Relaxed structures from a DFT study of Mo on Ir's site at the 1/2⟨110⟩ 60° dislocation in Ir (Fm-3m)

They can include metastable forms and reference structures, such as a clean host or a free molecule. Learned potentials proposed many of the starting structures, and made any amorphous part.

The defect in the dipole's cell (Ir629Mo), relaxed in PBEsol with the first 420 atoms held:
630
Lattice="41.2196 0 -0.6772 1.2199 26.5685 0.7014 0 0 8.1259" pbc="T T T"
Ir 24.336 1.26 -0.314
Ir 35.643 3.057 -0.193
Ir 30.854 3.17 -0.224
Ir 26.027 3.374 -0.24
Ir 32.51 5.323 -0.163
Ir 27.737 5.492 -0.171
Ir 22.82 5.698 -0.175
Ir 40.429 3.069 -0.131
Ir 37.247 5.254 -0.142
Ir 34.148 7.5 -0.118
Ir 38.822 7.468 -0.115
Ir 29.502 7.641 -0.119
Ir 24.94 7.872 -0.109
Ir 20.484 8.04 -0.073
Ir 26.536 10.019 -0.053
Ir 16.011 7.983 0.024
Ir 21.998 10.23 -0.01
Ir 23.564 12.403 0.025
Ir 17.475 10.246 0.074
Ir 19.005 12.484 0.07
Ir 15.953 14.682 0.139
Ir 20.551 14.695 0.09
Ir 22.118 16.889 0.12
Ir 12.946 10.178 0.213
Ir 14.444 12.432 0.158
Ir 11.351 14.57 0.23
Ir 23.715 19.074 0.159
Ir 11.497 7.925 0.259
Ir 9.859 12.287 0.304
Ir 23.893 25.694 0.313
Ir 8.376 9.992 0.387
Ir 5.27 12.09 0.448
Ir 6.76 14.384 0.36
Ir 2.274 7.549 0.544
Ir 6.922 7.704 0.468
Ir 3.773 9.811 0.503
Ir 2.463 0.949 0.604
Ir 3.997 3.19 0.607
Ir 0.762 5.301 0.563
Ir 5.506 5.436 0.586
Ir 7.292 1.122 0.678
Ir 8.803 3.365 0.669
Ir 10.305 5.602 0.677
Ir 12.145 1.304 0.775
Ir 17.028 1.386 0.948
Ir 13.699 3.519 0.879
Ir 21.9 1.357 1.022
Ir 18.641 3.585 1.041
Ir 26.766 1.15 1.052
Ir 33.252 3.097 1.143
Ir 28.447 3.265 1.122
Ir 23.597 3.489 1.104
Ir 15.245 5.711 1.092
Ir 38.034 3.048 1.187
Ir 34.88 5.274 1.2
Ir 39.614 5.263 1.228
Ir 30.131 5.398 1.186
Ir 25.317 5.599 1.183
Ir 20.22 5.746 1.175
Ir 36.484 7.469 1.239
Ir 41.159 7.496 1.235
Ir 31.819 7.558 1.235
Ir 27.206 7.746 1.238
Ir 18.258 8.008 1.315
Ir 22.705 7.995 1.259
Ir 24.265 10.141 1.319
Ir 19.733 10.259 1.379
Ir 25.842 12.299 1.363
Ir 21.284 12.469 1.398
Ir 22.851 14.649 1.43
Ir 5.482 23.209 1.39
Ir 6.988 25.452 1.382
Ir 13.752 7.978 1.495
Ir 15.216 10.219 1.49
Ir 16.726 12.467 1.462
Ir 13.652 14.636 1.533
Ir 18.251 14.704 1.465
Ir 15.171 16.891 1.512
Ir 19.802 16.921 1.481
Ir 12.038 19.034 1.535
Ir 16.707 19.131 1.51
Ir 21.382 19.122 1.511
Ir 8.789 21.141 1.481
Ir 13.537 21.285 1.504
Ir 18.272 21.353 1.531
Ir 10.291 23.387 1.456
Ir 15.081 23.522 1.514
Ir 11.82 25.629 1.454
Ir 12.154 12.372 1.579
Ir 9.054 14.484 1.645
Ir 10.546 16.768 1.584
Ir 7.398 18.868 1.626
Ir 23.007 21.306 1.554
Ir 24.653 23.467 1.613
Ir 19.867 23.557 1.579
Ir 16.652 25.742 1.564
Ir 21.483 25.749 1.647
Ir 9.222 7.81 1.74
Ir 10.664 10.097 1.656
Ir 7.565 12.187 1.735
Ir 5.95 16.577 1.71
Ir 26.309 25.604 1.682
Ir 6.079 9.893 1.807
Ir 4.466 14.286 1.794
Ir 0.049 0.886 1.904
Ir 1.602 3.119 1.934
Ir 3.131 5.362 1.928
Ir 4.603 7.618 1.871
Ir 1.461 9.747 1.895
Ir 2.972 12.011 1.86
Ir 4.875 1.031 1.997
Ir 6.399 3.274 1.99
Ir 7.892 5.521 1.958
Ir 9.719 1.218 2.072
Ir 11.224 3.461 2.081
Ir 14.583 1.353 2.225
Ir 19.468 1.397 2.347
Ir 16.165 3.555 2.34
Ir 12.782 5.647 2.277
Ir 24.336 1.26 2.395
Ir 21.138 3.581 2.435
Ir 35.643 3.057 2.515
Ir 30.854 3.17 2.485
Ir 26.027 3.374 2.469
Ir 32.51 5.323 2.546
Ir 27.737 5.492 2.538
Ir 17.706 5.741 2.507
Ir 22.82 5.698 2.534
Ir 40.429 3.069 2.577
Ir 37.247 5.254 2.567
Ir 34.148 7.5 2.59
Ir 38.822 7.468 2.594
Ir 29.502 7.641 2.589
Ir 24.94 7.872 2.6
Ir 20.484 8.04 2.636
Ir 16.011 7.983 2.732
Ir 26.536 10.019 2.656
Ir 21.998 10.23 2.698
Ir 23.564 12.403 2.733
Ir 4.559 25.355 2.693
Ir 17.475 10.246 2.783
Ir 19.005 12.484 2.778
Ir 15.953 14.682 2.848
Ir 20.551 14.695 2.799
Ir 17.486 16.921 2.847
Ir 22.118 16.889 2.828
Ir 6.395 21.055 2.807
Ir 11.166 21.22 2.848
Ir 7.888 23.301 2.78
Ir 12.688 23.464 2.837
Ir 9.407 25.544 2.772
Ir 12.946 10.178 2.922
Ir 14.444 12.432 2.867
Ir 11.351 14.57 2.938
Ir 12.857 16.839 2.896
Ir 9.711 18.96 2.923
Ir 14.371 19.093 2.871
Ir 19.045 19.142 2.863
Ir 23.715 19.074 2.867
Ir 15.905 21.333 2.87
Ir 20.639 21.343 2.898
Ir 17.475 23.554 2.904
Ir 14.233 25.7 2.857
Ir 11.497 7.925 2.968
Ir 9.859 12.287 3.013
Ir 8.244 16.68 2.993
Ir 22.258 23.529 2.953
Ir 23.893 25.694 3.022
Ir 19.07 25.762 2.969
Ir 8.376 9.992 3.096
Ir 6.76 14.384 3.069
Ir 5.106 18.754 3.079
Ir 6.922 7.704 3.177
Ir 3.773 9.811 3.212
Ir 5.27 12.09 3.156
Ir 2.463 0.949 3.312
Ir 3.997 3.19 3.316
Ir 0.762 5.301 3.272
Ir 5.506 5.436 3.295
Ir 2.274 7.549 3.253
Ir 7.292 1.122 3.386
Ir 8.803 3.365 3.377
Ir 10.305 5.602 3.386
Ir 12.145 1.304 3.484
Ir 13.699 3.519 3.587
Ir 17.028 1.386 3.657
Ir 21.9 1.357 3.731
Ir 18.641 3.585 3.749
Ir 26.766 1.15 3.761
Ir 28.447 3.265 3.831
Ir 23.597 3.489 3.813
Ir 15.245 5.711 3.801
Ir 38.034 3.048 3.895
Ir 33.252 3.097 3.852
Ir 34.88 5.274 3.908
Ir 39.614 5.263 3.937
Ir 30.131 5.398 3.894
Ir 25.317 5.599 3.892
Ir 20.22 5.746 3.883
Ir 36.484 7.469 3.947
Ir 41.159 7.496 3.944
Ir 31.819 7.558 3.943
Ir 27.206 7.746 3.947
Ir 18.258 8.008 4.023
Ir 22.705 7.995 3.968
Ir 24.265 10.141 4.028
Ir 19.733 10.259 4.088
Ir 25.842 12.299 4.071
Ir 21.284 12.469 4.106
Ir 22.851 14.649 4.139
Ir 5.482 23.209 4.098
Ir 6.988 25.452 4.091
Ir 13.752 7.978 4.203
Ir 15.216 10.219 4.199
Ir 16.726 12.467 4.17
Ir 13.652 14.636 4.241
Ir 18.251 14.704 4.174
Ir 15.171 16.891 4.221
Ir 19.802 16.921 4.19
Ir 12.038 19.034 4.244
Ir 16.707 19.132 4.218
Ir 21.382 19.122 4.219
Ir 8.789 21.141 4.19
Ir 13.537 21.285 4.213
Ir 18.272 21.353 4.239
Ir 10.291 23.387 4.164
Ir 15.081 23.522 4.222
Ir 11.82 25.629 4.163
Ir 12.154 12.372 4.288
Ir 10.546 16.768 4.292
Ir 7.398 18.868 4.335
Ir 23.007 21.306 4.263
Ir 24.653 23.467 4.322
Ir 19.867 23.557 4.287
Ir 16.652 25.742 4.273
Ir 9.222 7.81 4.449
Ir 10.664 10.097 4.365
Ir 7.565 12.187 4.444
Ir 9.054 14.484 4.353
Ir 5.95 16.577 4.419
Ir 26.309 25.604 4.39
Ir 21.483 25.749 4.355
Ir 6.079 9.893 4.516
Ir 4.466 14.286 4.503
Ir 0.049 0.886 4.613
Ir 1.602 3.119 4.642
Ir 3.131 5.362 4.637
Ir 4.603 7.618 4.579
Ir 1.461 9.747 4.604
Ir 2.972 12.011 4.569
Ir 4.875 1.031 4.705
Ir 6.399 3.274 4.699
Ir 7.892 5.521 4.667
Ir 9.719 1.218 4.78
Ir 11.224 3.461 4.79
Ir 14.583 1.353 4.933
Ir 16.165 3.555 5.048
Ir 12.782 5.647 4.985
Ir 24.336 1.26 5.103
Ir 19.468 1.397 5.056
Ir 21.138 3.581 5.144
Ir 35.643 3.057 5.224
Ir 30.854 3.17 5.194
Ir 26.027 3.374 5.178
Ir 27.737 5.492 5.246
Ir 17.706 5.741 5.216
Ir 22.82 5.698 5.243
Ir 40.429 3.069 5.286
Ir 32.51 5.323 5.254
Ir 37.247 5.254 5.275
Ir 34.148 7.5 5.299
Ir 38.822 7.468 5.302
Ir 29.502 7.641 5.298
Ir 24.94 7.872 5.308
Ir 20.484 8.04 5.344
Ir 16.011 7.983 5.441
Ir 26.536 10.019 5.365
Ir 21.998 10.23 5.407
Ir 23.564 12.403 5.442
Ir 4.559 25.355 5.402
Ir 17.475 10.246 5.492
Ir 19.005 12.484 5.487
Ir 20.551 14.695 5.508
Ir 22.118 16.889 5.537
Ir 6.395 21.055 5.516
Ir 7.888 23.301 5.489
Ir 12.688 23.464 5.546
Ir 9.407 25.544 5.481
Ir 12.946 10.178 5.63
Ir 14.444 12.432 5.576
Ir 11.351 14.57 5.647
Ir 15.953 14.682 5.556
Ir 12.857 16.839 5.605
Ir 17.486 16.921 5.556
Ir 9.711 18.96 5.631
Ir 14.371 19.093 5.58
Ir 19.045 19.142 5.572
Ir 23.715 19.074 5.576
Ir 11.166 21.22 5.557
Ir 15.905 21.333 5.579
Ir 20.639 21.343 5.607
Ir 17.475 23.554 5.613
Ir 14.233 25.7 5.565
Ir 11.497 7.925 5.676
Ir 9.859 12.287 5.722
Ir 8.244 16.68 5.702
Ir 22.258 23.529 5.662
Ir 23.893 25.694 5.73
Ir 19.07 25.762 5.678
Ir 8.376 9.992 5.804
Ir 6.76 14.384 5.778
Ir 5.106 18.754 5.788
Ir 6.922 7.704 5.885
Ir 3.773 9.811 5.921
Ir 5.27 12.09 5.865
Ir 2.463 0.949 6.021
Ir 3.997 3.19 6.024
Ir 0.762 5.301 5.981
Ir 5.506 5.436 6.003
Ir 2.274 7.549 5.961
Ir 7.292 1.122 6.095
Ir 8.803 3.365 6.086
Ir 10.305 5.602 6.094
Ir 12.145 1.304 6.192
Ir 13.699 3.519 6.296
Ir 17.028 1.386 6.366
Ir 21.9 1.357 6.439
Ir 26.766 1.15 6.47
Ir 28.447 3.265 6.539
Ir 23.597 3.489 6.521
Ir 18.641 3.585 6.458
Ir 15.245 5.711 6.509
Ir 38.034 3.048 6.604
Ir 33.252 3.097 6.561
Ir 34.88 5.274 6.617
Ir 39.614 5.263 6.645
Ir 30.131 5.398 6.603
Ir 25.317 5.599 6.6
Ir 20.22 5.746 6.592
Ir 36.484 7.469 6.656
Ir 41.159 7.496 6.652
Ir 31.819 7.558 6.652
Ir 27.206 7.746 6.655
Ir 18.258 8.008 6.732
Ir 22.705 7.995 6.677
Ir 24.265 10.141 6.737
Ir 19.733 10.259 6.796
Ir 25.842 12.299 6.78
Ir 21.284 12.469 6.815
Ir 22.851 14.649 6.848
Ir 5.482 23.209 6.807
Ir 6.988 25.452 6.799
Ir 13.752 7.978 6.912
Ir 15.216 10.219 6.908
Ir 16.726 12.467 6.879
Ir 18.251 14.704 6.882
Ir 15.171 16.891 6.929
Ir 19.802 16.921 6.899
Ir 16.707 19.132 6.927
Ir 21.382 19.122 6.928
Ir 8.789 21.141 6.899
Ir 13.537 21.285 6.922
Ir 18.272 21.353 6.948
Ir 10.291 23.387 6.873
Ir 15.081 23.522 6.931
Ir 11.82 25.629 6.871
Ir 12.154 12.372 6.997
Ir 13.652 14.636 6.95
Ir 10.546 16.768 7.001
Ir 7.398 18.868 7.043
Ir 12.038 19.034 6.952
Ir 23.007 21.306 6.971
Ir 24.653 23.467 7.03
Ir 19.867 23.557 6.996
Ir 16.652 25.742 6.982
Ir 10.664 10.097 7.074
Ir 9.054 14.484 7.062
Ir 5.95 16.577 7.128
Ir 26.309 25.604 7.099
Ir 21.483 25.749 7.064
Ir 9.222 7.81 7.158
Ir 6.079 9.893 7.224
Ir 7.565 12.187 7.153
Ir 4.466 14.286 7.211
Ir 0.049 0.886 7.322
Ir 3.131 5.362 7.346
Ir 4.603 7.618 7.288
Ir 1.461 9.747 7.313
Ir 2.972 12.011 7.277
Ir 4.875 1.031 7.414
Ir 1.602 3.119 7.351
Ir 6.399 3.274 7.407
Ir 7.892 5.521 7.376
Ir 9.719 1.218 7.489
Ir 11.224 3.461 7.498
Ir 14.583 1.353 7.642
Ir 12.782 5.647 7.694
Ir 19.468 1.397 7.765
Ir 16.165 3.555 7.757
Ir 21.138 3.581 7.852
Ir 17.706 5.741 7.925
Ir 4.559 25.355 8.11
Ir 6.395 21.055 8.225
Ir 7.888 23.301 8.198
Ir 9.407 25.544 8.19
Ir 12.857 16.839 8.313
Ir 17.486 16.921 8.265
Ir 9.711 18.96 8.34
Ir 14.371 19.093 8.289
Ir 19.045 19.142 8.28
Ir 11.166 21.22 8.266
Ir 15.905 21.333 8.287
Ir 20.639 21.343 8.316
Ir 12.688 23.464 8.254
Ir 17.475 23.554 8.321
Ir 14.233 25.7 8.274
Ir 8.244 16.68 8.411
Ir 22.258 23.529 8.371
Ir 19.07 25.762 8.387
Ir 5.106 18.754 8.497
Ir 34.021 0.874 -0.26
Ir 29.193 1.037 -0.292
Ir 38.854 0.859 -0.189
Ir 35.734 9.694 -0.084
Ir 40.365 9.704 -0.111
Ir 31.114 9.808 -0.073
Ir 37.29 11.905 -0.063
Ir 38.817 14.142 -0.053
Ir 40.332 16.384 -0.073
Ir 41.802 18.627 -0.055
Ir 32.694 11.982 -0.034
Ir 28.116 12.178 -0.008
Ir 34.264 14.165 0.004
Ir 29.702 14.344 0.035
Ir 35.808 16.387 0.047
Ir 25.143 14.569 0.064
Ir 31.277 16.497 0.083
Ir 26.722 16.737 0.108
Ir 32.839 18.624 0.131
Ir 37.289 18.599 0.105
Ir 28.331 18.898 0.159
Ir 35.319 20.878 0.189
Ir 30.19 21.04 0.213
Ir 25.384 21.24 0.206
Ir 40.25 20.884 0.268
Ir 36.87 23.039 0.347
Ir 31.912 23.141 0.292
Ir 27.059 23.378 0.269
Ir 28.736 25.495 0.339
Ir 3.662 16.477 0.445
Ir 38.479 25.226 0.429
Ir 33.603 25.274 0.369
Ir 2.17 14.212 0.516
Ir 41.787 23.076 0.468
Ir 0.669 11.954 0.553
Ir 31.61 0.94 1.075
Ir 36.436 0.851 1.121
Ir 33.421 9.737 1.276
Ir 38.05 9.683 1.259
Ir 28.819 9.907 1.289
Ir 34.991 11.932 1.309
Ir 39.588 11.919 1.265
Ir 30.399 12.07 1.333
Ir 36.541 14.135 1.332
Ir 41.1 14.163 1.255
Ir 38.073 16.367 1.338
Ir 3.974 20.984 1.346
Ir 2.135 25.279 1.272
Ir 31.972 14.215 1.374
Ir 27.427 14.463 1.405
Ir 33.554 16.416 1.416
Ir 39.542 18.626 1.397
Ir 29.007 16.625 1.451
Ir 24.425 16.827 1.468
Mo 35.041 18.633 1.479
Ir 30.604 18.775 1.507
Ir 26.033 19 1.513
Ir 32.718 20.92 1.564
Ir 37.792 20.87 1.587
Ir 27.774 21.15 1.564
Ir 29.477 23.268 1.631
Ir 34.375 23.045 1.663
Ir 39.332 23.05 1.742
Ir 36.039 25.224 1.746
Ir 31.165 25.379 1.704
Ir 40.917 25.245 1.848
Ir 1.382 16.411 1.886
Ir 2.837 18.653 1.852
Ir 34.022 0.874 2.448
Ir 29.193 1.037 2.417
Ir 1.481 20.937 2.427
Ir 38.853 0.858 2.52
Ir 35.734 9.695 2.623
Ir 40.365 9.704 2.598
Ir 31.114 9.807 2.636
Ir 37.29 11.906 2.643
Ir 40.332 16.384 2.635
Ir 41.802 18.626 2.65
Ir 32.693 11.98 2.678
Ir 28.116 12.178 2.701
Ir 38.817 14.142 2.657
Ir 34.264 14.168 2.709
Ir 29.703 14.344 2.745
Ir 35.809 16.385 2.725
Ir 3.048 23.115 2.667
Ir 25.143 14.569 2.772
Ir 31.276 16.496 2.789
Ir 26.722 16.737 2.816
Ir 37.291 18.595 2.795
Ir 32.839 18.621 2.852
Ir 28.331 18.898 2.864
Ir 35.303 20.88 2.939
Ir 30.193 21.041 2.916
Ir 25.384 21.24 2.915
Ir 40.249 20.884 2.981
Ir 31.913 23.145 2.992
Ir 27.059 23.378 2.978
Ir 28.735 25.495 3.047
Ir 36.864 23.035 3.051
Ir 38.479 25.226 3.139
Ir 33.604 25.275 3.071
Ir 2.17 14.211 3.225
Ir 3.662 16.477 3.154
Ir 41.788 23.075 3.178
Ir 0.67 11.953 3.261
Ir 36.434 0.849 3.83
Ir 31.612 0.939 3.784
Ir 33.421 9.736 3.984
Ir 38.049 9.687 3.969
Ir 28.818 9.903 3.998
Ir 34.99 11.926 4.016
Ir 39.589 11.917 3.973
Ir 30.399 12.069 4.042
Ir 36.544 14.119 4.047
Ir 41.101 14.162 3.962
Ir 2.135 25.279 3.981
Ir 31.983 14.234 4.081
Ir 27.427 14.462 4.114
Ir 33.548 16.401 4.126
Ir 38.069 16.367 4.051
Ir 39.548 18.625 4.111
Ir 3.976 20.984 4.054
Ir 29.005 16.626 4.16
Ir 24.424 16.827 4.177
Ir 35.066 18.569 4.156
Ir 30.592 18.781 4.225
Ir 26.033 19 4.223
Ir 32.666 20.932 4.272
Ir 37.789 20.866 4.295
Ir 27.778 21.151 4.271
Ir 29.478 23.27 4.339
Ir 34.348 23.058 4.377
Ir 31.167 25.379 4.411
Ir 39.324 23.049 4.451
Ir 36.035 25.222 4.455
Ir 1.382 16.41 4.595
Ir 2.836 18.653 4.562
Ir 40.914 25.243 4.557
Ir 29.193 1.036 5.125
Ir 1.49 20.938 5.136
Ir 34.022 0.875 5.157
Ir 38.851 0.856 5.228
Ir 35.734 9.692 5.332
Ir 40.366 9.704 5.307
Ir 31.114 9.808 5.345
Ir 40.334 16.379 5.343
Ir 37.29 11.906 5.352
Ir 32.692 11.981 5.385
Ir 28.117 12.18 5.41
Ir 38.822 14.139 5.364
Ir 34.262 14.161 5.421
Ir 41.798 18.629 5.361
Ir 3.052 23.116 5.375
Ir 29.706 14.346 5.453
Ir 25.143 14.569 5.481
Ir 35.814 16.361 5.451
Ir 31.28 16.507 5.499
Ir 26.721 16.738 5.525
Ir 37.284 18.6 5.516
Ir 32.852 18.643 5.554
Ir 28.33 18.898 5.575
Ir 35.237 20.863 5.623
Ir 30.19 21.047 5.628
Ir 25.387 21.241 5.623
Ir 40.248 20.889 5.688
Ir 31.905 23.15 5.704
Ir 27.06 23.379 5.687
Ir 36.837 23.023 5.76
Ir 38.468 25.219 5.847
Ir 33.601 25.276 5.784
Ir 28.735 25.495 5.756
Ir 2.17 14.211 5.933
Ir 3.663 16.476 5.862
Ir 41.792 23.075 5.887
Ir 0.669 11.954 5.97
Ir 36.433 0.849 6.538
Ir 31.611 0.939 6.492
Ir 33.421 9.735 6.693
Ir 38.049 9.687 6.675
Ir 28.818 9.903 6.706
Ir 34.991 11.925 6.726
Ir 39.589 11.917 6.684
Ir 36.545 14.117 6.743
Ir 41.101 14.162 6.673
Ir 2.136 25.28 6.69
Ir 30.399 12.069 6.751
Ir 31.982 14.236 6.794
Ir 27.427 14.462 6.822
Ir 33.549 16.405 6.831
Ir 38.07 16.365 6.754
Ir 39.551 18.621 6.802
Ir 3.974 20.984 6.763
Ir 29.005 16.625 6.868
Ir 24.424 16.827 6.886
Ir 35.061 18.581 6.917
Ir 30.594 18.778 6.915
Ir 26.033 18.999 6.93
Ir 32.656 20.928 6.982
Ir 37.796 20.867 7.004
Ir 27.777 21.15 6.982
Ir 29.478 23.27 7.049
Ir 34.343 23.054 7.079
Ir 31.168 25.378 7.123
Ir 39.333 23.05 7.158
Ir 36.033 25.22 7.164
Ir 1.382 16.411 7.303
Ir 2.837 18.652 7.267
Ir 40.917 25.245 7.265
Ir 1.489 20.937 7.846
Ir 3.051 23.116 8.084
